Relaxed point defects in In2SnS (I-42d)

Each is one defect in a periodic cell, named by the atoms that it adds and removes. Nearby atoms may have rearranged, and its site needn't be the most stable one. Unless it was free, the lattice is the bulk crystal's, which may come from another functional.

One interstitial Fe atom (FeIn24S12Sn12, charge -1, atomic moments summing to 2.9 μB), loosely relaxed in r2SCAN+rVV10:
49
Lattice="3.0988 -9.2963 -6.3636 3.0988 9.2963 -6.3636 9.2963 -3.0988 6.3636" pbc="T T T"
Sn 6.5 -3.154 -9.29
In 4.658 -4.907 -8.117
In 4.821 1.343 -7.908
In 8.353 -1.646 -7.691
Sn 3.158 3.034 -6.468
S 6.453 -6.345 -6.379
Sn 3.203 -3.177 -6.365
S 6.236 -0.204 -6.357
Sn 3.105 -9.208 -6.269
Fe 8.729 -6.34 -5.979
Sn 9.25 -3.668 -5.605
In 6.354 -3.69 -5.53
In 7.761 1.397 -4.994
In 11.156 -1.725 -4.871
In 4.903 -7.684 -4.79
In 4.729 4.636 -4.841
In 4.485 -1.291 -4.69
In 14.123 -4.734 -4.583
S 6.269 2.954 -3.535
Sn 9.184 -5.789 -3.381
Sn 9.424 -0.105 -3.358
S 6.287 -9.251 -3.268
Sn 3.17 -6.208 -3.175
S 12.57 -3.177 -3.103
Sn 2.783 0.153 -3.109
Sn 8.987 6.005 -2.978
S 5.997 -2.687 -2.92
In 4.821 1.532 -1.919
In 7.856 -7.729 -1.796
In 10.956 1.576 -1.743
In 10.71 -10.873 -1.59
In 10.901 -4.554 -1.564
In 4.66 -4.434 -1.616
In 1.458 -1.663 -1.492
In 7.849 -1.473 -1.537
In 7.518 4.119 -1.375
S 9.296 -9.243 -0.097
Sn 6.246 -6.181 -0.133
S 3.1 -3.054 -0.009
S 9.64 3.069 0.026
S 9.212 -3.087 0.056
Sn 6.28 0.179 0.068
In 10.609 -1.417 1.488
In 10.769 -7.8 1.563
In 4.641 -1.529 1.586
In 7.981 1.873 1.643
In 7.685 -4.628 1.671
S 9.332 -6.162 3.122
S 9.076 -0.017 3.103

One interstitial Fe atom (FeIn24S12Sn12, charge +1, atomic moments summing to 2.9 μB), loosely relaxed in r2SCAN+rVV10:
49
Lattice="3.0988 -9.2963 -6.3636 3.0988 9.2963 -6.3636 9.2963 -3.0988 6.3636" pbc="T T T"
Sn 6.233 -3.198 -9.659
S 9.237 -0.027 -9.56
Sn 6.158 3.09 -9.506
In 7.667 -1.483 -7.989
In 4.702 -4.737 -7.9
In 4.562 1.472 -7.91
Sn 3.122 -3.061 -6.38
Sn 9.276 -3.092 -6.387
S 6.198 0.03 -6.383
S 12.363 0.027 -6.355
S 6.223 -6.185 -6.329
Sn 3.118 3.238 -6.294
In 13.92 -4.542 -4.798
In 10.949 -1.564 -4.801
In 4.781 -1.515 -4.803
In 7.679 1.528 -4.774
In 4.975 4.671 -4.808
In 4.74 -7.709 -4.748
In 7.656 -4.621 -4.749
S 6.198 -3.055 -3.21
S 12.387 -3.105 -3.203
Sn 3.136 0.01 -3.197
Sn 9.321 -0.03 -3.183
S 6.228 3.054 -3.161
Sn 9.186 -6.216 -3.105
In 4.659 -4.511 -1.652
In 10.909 1.68 -1.7
In 10.756 -10.717 -1.582
In 10.847 -4.571 -1.639
In 1.539 -1.633 -1.646
In 7.739 -1.637 -1.583
In 4.617 1.679 -1.583
In 7.729 4.534 -1.598
In 7.628 -7.893 -1.55
S 9.333 -3.074 -0.051
S 3.153 -3.033 -0.093
Sn 0.054 0.081 -0.065
Sn 6.159 -6.143 0.005
Sn 6.147 -0.013 -0.025
S 9.439 3.111 0.009
In 7.89 -4.615 1.527
In 10.785 -7.758 1.555
In 10.775 -1.591 1.566
In 4.53 -1.546 1.611
Fe 10.317 1.549 1.631
In 7.666 1.609 1.571
S 9.334 -6.161 3.101
Sn 6.209 -3.13 3.153
S 9.396 0.026 3.157

One interstitial Fe atom (FeIn24S12Sn12, charge +3, atomic moments summing to 4.3 μB), relaxed in r2SCAN+rVV10:
49
Lattice="3.0988 -9.2963 -6.3636 3.0988 9.2963 -6.3636 9.2963 -3.0988 6.3636" pbc="T T T"
Sn 6.182 -3.055 -9.498
S 9.263 -0.011 -9.538
In 4.767 1.432 -7.995
In 4.579 -4.745 -7.864
In 7.882 -1.478 -7.882
S 6.181 -6.18 -6.38
S 6.225 -0.023 -6.396
S 6.155 6.199 -6.357
Sn 9.342 -3.216 -6.278
S 12.363 0.021 -6.33
In 4.775 -1.533 -4.803
In 10.928 -1.509 -4.773
In 7.596 1.6 -4.8
In 4.742 4.676 -4.803
In 4.76 -7.717 -4.744
In 7.578 -4.688 -4.732
In 13.872 -4.443 -4.72
Sn 3.117 -6.119 -3.195
S 6.164 -3.089 -3.225
Sn 3.14 0.002 -3.185
Sn 9.191 -0.019 -3.209
S 6.145 3.167 -3.234
Sn 9.206 -6.223 -3.131
S 12.366 -3.022 -3.134
In 10.83 -4.556 -1.672
In 10.805 1.651 -1.717
In 7.795 4.616 -1.704
In 4.658 -4.505 -1.576
In 1.56 -1.674 -1.636
In 7.691 -1.699 -1.609
In 4.619 1.74 -1.625
In 10.815 -10.701 -1.515
In 7.678 -7.883 -1.547
S 9.282 -3.122 -0.104
Sn 6.097 -0.036 -0.102
Sn 12.383 -0.018 -0.056
Sn 6.183 -6.162 0.01
Sn 12.34 -6.125 0.016
Sn 0.092 0.04 -0.043
S 9.489 2.981 0.239
In 7.9 -4.647 1.543
In 10.732 -1.704 1.516
In 7.624 1.556 1.527
In 10.72 -7.739 1.577
In 4.481 -1.54 1.583
Fe 10.887 1.565 1.584
S 9.441 0.16 2.912
Sn 6.298 -3.018 3.09
S 9.298 -6.186 3.169

One interstitial Fe atom (FeIn24S12Sn12, charge -3, atomic moments summing to 1.4 μB), loosely relaxed in r2SCAN+rVV10:
49
Lattice="3.0988 -9.2963 -6.3636 3.0988 9.2963 -6.3636 9.2963 -3.0988 6.3636" pbc="T T T"
Sn 6.454 -3.469 -9.393
S 9.248 -0.094 -9.377
Sn 6.089 3.074 -9.303
In 4.244 -4.503 -7.99
In 4.608 1.249 -7.805
In 8.101 -1.946 -7.735
Sn 10.05 -3.736 -6.536
S 6.321 -0.277 -6.502
Sn 3.187 -9.267 -6.344
S 12.365 -0.031 -6.286
Fe 9.332 -6.25 -6.163
S 5.511 -5.836 -6.124
In 7.79 1.473 -5.236
In 4.714 4.622 -5.194
In 7.42 -4.468 -5.042
In 10.877 -1.743 -4.7
In 4.622 -1.285 -4.692
In 4.63 -7.714 -4.571
In 14.251 -4.655 -4.48
S 6.246 3.021 -4.009
Sn 9.224 -6.197 -3.535
S 6.108 -2.933 -3.258
Sn 9.176 0.064 -3.268
S 12.441 -3.253 -3.096
Sn 8.9 5.925 -2.83
Sn 3.569 0.406 -2.676
In 8.034 3.061 -1.861
In 7.914 -7.914 -1.754
In 11.043 1.553 -1.776
In 4.459 3.139 -1.782
In 4.754 -4.506 -1.633
In 10.419 -4.46 -1.644
In 1.743 -1.49 -1.638
In 10.665 -10.888 -1.53
In 7.468 -1.254 -1.451
Sn 6.478 -6.132 -0.163
Sn 5.541 0.475 -0.201
S 3.21 -3.026 -0.054
Sn 12.127 -5.867 0.048
S 9.047 -2.874 -0.001
Sn 12.185 -0.238 0.026
S 10.125 2.852 0.378
In 8.116 1.588 1.282
In 10.82 -7.76 1.616
In 7.722 -4.487 1.744
In 4.68 -1.464 1.727
In 10.672 -1.714 1.929
S 9.396 -6.091 3.202
S 9.039 0.048 3.216

One interstitial Fe atom (FeIn24S12Sn12, charge -4), loosely relaxed in r2SCAN+rVV10:
49
Lattice="3.0988 -9.2963 -6.3636 3.0988 9.2963 -6.3636 9.2963 -3.0988 6.3636" pbc="T T T"
Sn 5.991 -2.948 -9.862
Sn 5.98 3.125 -9.547
In 8.652 -2.453 -8.733
In 4.614 -4.687 -8.052
In 4.563 1.756 -7.46
Sn 9.847 -3.639 -6.45
S 12.372 -0.217 -6.492
Sn 9.036 3.066 -6.499
Sn 3.422 8.493 -6.539
Sn 3.126 -2.998 -6.372
S 6.009 -6.191 -6.305
S 6.005 -0.007 -6.175
Fe 3.009 5.891 -6.104
Sn 3.208 3.402 -5.568
In 5.484 5.759 -5.118
In 7.714 -4.663 -4.928
In 10.666 -1.453 -4.868
In 4.517 -8.013 -4.784
In 7.21 1.755 -4.749
In 4.523 -1.376 -4.55
In 13.69 -3.819 -4.367
S 5.162 2.916 -3.626
S 6.326 -2.952 -3.323
Sn 9.186 0.307 -3.269
S 6.343 -9.341 -3.23
Sn 9.271 -6.135 -3.069
Sn 8.763 5.83 -2.932
S 12.014 -2.503 -2.659
Sn 2.51 -0.477 -2.689
In 4.749 -4.428 -1.894
In 1.592 -3.178 -1.845
In 11.039 1.858 -1.784
In 7.716 -1.39 -1.601
In 4.238 1.477 -1.571
In 10.777 -11.401 -1.46
In 7.707 -7.903 -1.525
In 7.837 3.264 -1.506
In 10.718 -4.379 -1.426
S 4.238 -2.468 -0.273
Sn 6.47 0.6 -0.053
S 9.123 -2.887 0.063
S 10.032 3.136 0.562
In 10.665 -7.818 1.298
In 7.423 -4.447 1.424
In 5.286 -1.176 1.794
In 10.684 -1.617 1.944
In 8.22 1.798 1.866
S 8.963 -6.248 2.41
S 9.097 -0.187 3.498

One interstitial Al atom (AlIn24S12Sn12, charge +3), loosely relaxed in r2SCAN+rVV10:
49
Lattice="3.0988 -9.2963 -6.3636 3.0988 9.2963 -6.3636 9.2963 -3.0988 6.3636" pbc="T T T"
Sn 6.278 -3.179 -9.497
S 9.214 -0.064 -9.519
Sn 6.152 3.127 -9.507
In 4.677 1.366 -7.974
In 4.663 -4.759 -7.799
In 7.817 -1.487 -7.821
S 6.188 -0.033 -6.363
Sn 3.145 3.134 -6.391
S 6.165 -6.25 -6.292
Sn 9.307 -3.265 -6.277
S 12.327 -0.026 -6.323
Sn 9.246 3.096 -6.347
In 4.728 -1.553 -4.788
In 10.914 -1.58 -4.772
In 7.606 1.545 -4.774
In 4.864 4.655 -4.809
In 4.701 -7.759 -4.691
In 7.544 -4.706 -4.696
In 13.925 -4.518 -4.686
S 6.13 -3.097 -3.211
Sn 9.221 -0.058 -3.21
Sn 3.115 0.01 -3.174
S 6.166 3.085 -3.2
Sn 9.151 -6.233 -3.078
S 12.352 -3.108 -3.146
In 10.894 1.597 -1.774
In 1.542 -1.697 -1.655
In 7.741 4.582 -1.723
In 10.819 -4.599 -1.64
In 4.648 -4.541 -1.586
In 7.686 -1.7 -1.621
In 4.596 1.715 -1.59
In 10.73 -10.791 -1.473
In 7.629 -7.933 -1.535
S 9.276 -3.126 -0.109
Sn 6.067 -0.082 -0.1
Sn 12.337 -6.179 0.021
S 3.09 -3.09 -0.048
Sn 0.086 0.001 -0.039
S 9.46 2.905 0.263
In 7.878 -4.663 1.508
In 10.727 -1.71 1.503
In 7.507 1.546 1.547
In 10.712 -7.791 1.57
In 4.452 -1.558 1.594
Al 10.779 1.512 1.624
S 9.37 0.147 2.94
S 9.3 -6.181 3.11
Sn 6.26 -3.068 3.075

One interstitial Al atom (AlIn24S12Sn12, charge +1), loosely relaxed in r2SCAN+rVV10:
49
Lattice="3.0988 -9.2963 -6.3636 3.0988 9.2963 -6.3636 9.2963 -3.0988 6.3636" pbc="T T T"
Sn 6.273 -3.095 -9.574
In 4.724 -4.816 -7.985
In 7.769 -1.394 -7.936
In 4.743 1.79 -7.764
Sn 9.271 -3.309 -6.489
Sn 3.171 -3.047 -6.491
S 6.183 0.077 -6.384
S 6.115 -6.322 -6.308
Sn 3.127 3.462 -6.174
Sn 15.258 -3.493 -6.101
In 10.912 -1.619 -4.993
In 7.683 1.617 -4.875
In 7.615 -4.757 -4.776
In 4.763 -1.538 -4.809
In 4.68 -8.004 -4.742
In 5.096 4.755 -4.612
In 12.884 -4.588 -4.049
Sn 9.171 -0.175 -3.456
Sn 3.151 -6.193 -3.291
S 6.244 -3.066 -3.251
S 6.283 -9.364 -3.196
Sn 3.107 0.009 -3.221
S 6.263 2.953 -3.158
Sn 9.324 6.089 -3.177
Sn 9.443 -6.087 -3.142
S 12.09 -2.419 -2.698
In 10.953 1.332 -2.035
In 7.87 -7.865 -1.658
In 4.721 -4.536 -1.726
In 1.513 -1.618 -1.616
In 7.732 -1.612 -1.594
In 7.849 4.353 -1.62
In 10.886 -10.97 -1.496
In 4.621 1.59 -1.531
In 10.831 -4.324 -1.45
S 9.4 2.691 -0.219
S 9.361 -9.355 -0.057
Sn 6.266 -6.185 -0.13
S 3.187 -3.097 -0.118
S 9.274 -2.974 0.083
Sn 6.218 0 0.063
Al 11.533 3.108 0.592
In 10.832 -7.739 1.455
In 7.868 -4.678 1.54
In 4.6 -1.645 1.582
In 10.789 -1.438 1.61
In 7.888 1.472 1.69
S 9.358 -6.231 3.037
S 9.29 -0.098 3.308

One interstitial Al atom (AlIn24S12Sn12, charge -1), relaxed in r2SCAN+rVV10:
49
Lattice="3.0988 -9.2963 -6.3636 3.0988 9.2963 -6.3636 9.2963 -3.0988 6.3636" pbc="T T T"
S 9.262 -0.051 -9.559
Sn 6.144 -3.322 -9.525
Sn 6.04 3.053 -9.424
In 7.631 -1.481 -7.949
In 4.429 1.425 -7.818
In 4.913 -4.671 -7.312
Sn 9.249 2.962 -6.465
Sn 9.313 -3.1 -6.441
S 6.15 0.012 -6.395
Sn 3.205 9.116 -6.247
S 6.392 -6.313 -6.057
Sn 3.198 -2.897 -6.084
In 4.861 4.739 -4.967
In 10.891 -1.498 -4.8
In 7.682 1.46 -4.764
In 4.676 -7.742 -4.665
In 7.869 -4.721 -4.666
In 13.819 -4.712 -4.719
In 4.689 -1.207 -4.463
Sn 2.635 0.586 -3.623
Sn 9.529 -6.549 -3.403
S 6.322 3.247 -3.357
S 6.149 -3.197 -3.31
S 12.329 -3.145 -3.229
Sn 9.349 0.011 -3.052
In 4.557 1.759 -1.952
In 7.855 4.857 -1.894
In 11.005 -4.902 -1.769
In 7.703 -1.852 -1.754
In 1.739 -1.445 -1.766
In 7.798 -7.882 -1.708
In 4.644 -4.575 -1.622
In 10.976 1.709 -1.508
In 10.897 -10.853 -1.332
S 9.12 -3.615 -0.499
Sn 6.202 0.106 -0.426
S 9.345 3.42 -0.324
S 3.238 -2.969 -0.062
S 9.314 -9.275 0.02
Sn 12.22 -0.08 0.349
In 8.088 1.531 1.074
In 9.208 -1.696 1.4
In 4.656 -1.278 1.415
In 7.809 -4.83 1.499
In 10.775 -7.726 1.599
Al 10.383 0.898 2.25
Sn 6.455 -2.799 2.916
S 9.33 -6.148 3.176
S 9.94 -0.322 4.126

One interstitial Al atom (AlIn24S12Sn12, atomic moments summing to 0.6 μB), relaxed in r2SCAN+rVV10:
49
Lattice="3.0988 -9.2963 -6.3636 3.0988 9.2963 -6.3636 9.2963 -3.0988 6.3636" pbc="T T T"
Sn 6.237 -0.138 -12.583
S 9.253 -0.06 -9.568
Sn 6.151 -3.355 -9.498
Sn 6.035 3.065 -9.421
In 7.66 -1.504 -7.948
In 4.451 1.406 -7.817
In 4.899 -4.655 -7.268
Sn 9.363 -3.124 -6.458
S 6.195 0.004 -6.395
Sn 3.166 -2.883 -6.068
S 6.392 -6.31 -6.04
Sn 2.973 3.005 -6.002
In 4.878 4.764 -4.967
In 10.911 -1.51 -4.801
In 7.722 1.497 -4.792
In 13.82 -4.767 -4.709
In 7.899 -4.727 -4.687
In 4.671 -7.739 -4.65
In 4.696 -1.176 -4.521
Sn 2.674 0.637 -3.566
Sn 9.57 -6.555 -3.392
S 6.165 -3.177 -3.365
S 6.35 3.259 -3.367
S 12.354 -3.154 -3.229
Sn 9.354 0.011 -3.086
In 4.579 1.845 -1.914
In 7.906 4.787 -1.872
In 11.014 -4.855 -1.76
In 7.684 -1.822 -1.799
In 1.602 -1.402 -1.776
In 7.793 -7.874 -1.729
In 4.627 -4.515 -1.669
In 10.996 1.658 -1.524
In 10.844 -10.821 -1.329
S 9.13 -3.533 -0.511
Sn 6.129 0.064 -0.433
S 9.349 3.308 -0.277
Sn 6.138 -6.286 -0.167
S 3.179 -2.932 -0.123
S 9.288 -9.245 0.019
In 8.085 1.411 1.087
In 4.607 -1.323 1.418
In 7.807 -4.828 1.459
In 9.2 -1.74 1.476
In 10.76 -7.729 1.604
Al 10.438 0.851 2.299
Sn 6.444 -2.814 2.915
S 9.308 -6.143 3.17
S 9.943 -0.328 4.182

One interstitial Al atom (AlIn24S12Sn12, charge +2, atomic moments summing to 0.5 μB), relaxed in r2SCAN+rVV10:
49
Lattice="3.0988 -9.2963 -6.3636 3.0988 9.2963 -6.3636 9.2963 -3.0988 6.3636" pbc="T T T"
Sn 6.25 -3.117 -9.514
S 9.259 -0.05 -9.528
Sn 6.174 3.1 -9.529
In 4.702 1.371 -7.961
In 7.834 -1.49 -7.852
In 4.683 -4.731 -7.808
S 6.189 -0.054 -6.364
Sn 3.139 3.092 -6.389
S 6.176 -6.239 -6.303
Sn 9.314 -3.272 -6.308
S 12.342 -0.034 -6.331
Sn 9.219 3.077 -6.335
In 4.713 -1.552 -4.78
In 10.897 -1.58 -4.794
In 7.556 1.545 -4.755
In 4.833 4.672 -4.812
In 4.726 -7.782 -4.712
In 7.567 -4.694 -4.7
In 13.882 -4.49 -4.677
S 6.136 -3.098 -3.206
Sn 3.092 0.011 -3.176
Sn 9.214 -0.046 -3.233
S 6.16 3.099 -3.182
Sn 9.173 -6.226 -3.082
S 12.332 -3.072 -3.134
In 10.892 1.567 -1.761
In 10.836 -4.594 -1.632
In 4.646 -4.548 -1.596
In 1.531 -1.684 -1.637
In 7.708 -1.699 -1.624
In 4.593 1.715 -1.603
In 7.801 4.513 -1.637
In 10.801 -10.725 -1.543
In 7.653 -7.913 -1.52
S 9.25 -3.159 -0.097
S 3.099 -3.082 -0.058
Sn 6.067 -0.089 -0.116
Sn 12.33 -6.199 0.033
Sn 0.045 0.011 -0.041
S 9.438 2.908 0.222
In 7.83 -4.669 1.538
In 10.713 -1.712 1.484
In 7.512 1.536 1.536
In 10.705 -7.801 1.591
In 4.487 -1.571 1.601
Al 10.79 1.522 1.617
S 9.368 0.145 2.964
S 9.287 -6.192 3.123
Sn 6.239 -3.078 3.135
